Relaxed structures: P63/mmc La(0001) on R-3m Bi(0001)

4 cells of La(0001) on 3 of Bi(0001), with [2-1-10] along [10-10]; the film is strained by +4.5% and +4.5% in the plane and −3.3% along its normal. The learned potential PET-MAD placed the film on the substrate, for up to three pairs of terminations. DFT then relaxed up to 6 Å on each side of the interface, with the rest of the substrate held and the rest of the film rigid, and the same atoms of each slab alone.

The interface (Bi18La16), relaxed in r2SCAN+rVV10:
34
Lattice="0 7.8353 0 -6.7855 -3.9176 0 0 0 33.6" pbc="T T F"
Bi -2.268 -1.302 6.543
Bi -4.53 2.616 6.543
Bi -0.006 2.616 6.543
Bi -4.531 0.007 8.143
Bi -0.007 0.007 8.143
Bi -2.269 3.925 8.143
Bi -4.527 -2.613 10.69
Bi -2.265 1.305 10.69
Bi -0.003 5.223 10.69
Bi -4.556 2.631 12.322
Bi 0 2.616 12.322
Bi -2.269 6.519 12.322
Bi -4.472 -0.023 14.564
Bi -2.218 3.896 14.6
Bi -0.375 0.198 14.905
Bi -6.717 1.39 16.199
Bi -4.58 5.147 16.162
Bi -3.14 1.774 16.702
La -0.839 0.454 18.363
La -4.894 -0.521 18.635
La -2.029 4.486 18.579
La -4.993 2.975 19.135
La -2.554 -1.109 21.545
La -5.837 -2.929 21.578
La -6.152 0.892 21.636
La -2.52 2.611 21.613
La -4.832 -1.123 24.582
La -1.439 0.836 24.582
La -4.832 2.794 24.582
La -1.439 4.753 24.582
La -3.707 0.841 27.258
La -0.314 2.8 27.258
La -3.707 4.759 27.258
La -0.314 6.718 27.258

The strained slab of P63/mmc La(0001) alone (La16), relaxed in r2SCAN+rVV10:
16
Lattice="0 7.8353 0 -6.7855 -3.9176 0 0 0 21.6" pbc="T T F"
La -4.341 -1.219 6.509
La -0.946 0.738 6.505
La -4.343 2.697 6.505
La -0.945 4.66 6.506
La -5.458 0.756 9.298
La -2.064 2.715 9.293
La -5.458 4.673 9.296
La -2.065 6.633 9.297
La -4.333 -1.205 12.342
La -0.94 0.753 12.342
La -4.333 2.712 12.342
La -0.94 4.671 12.342
La -6.601 -1.2 15.017
La -3.208 0.759 15.017
La -6.601 2.718 15.017
La -3.208 4.677 15.017
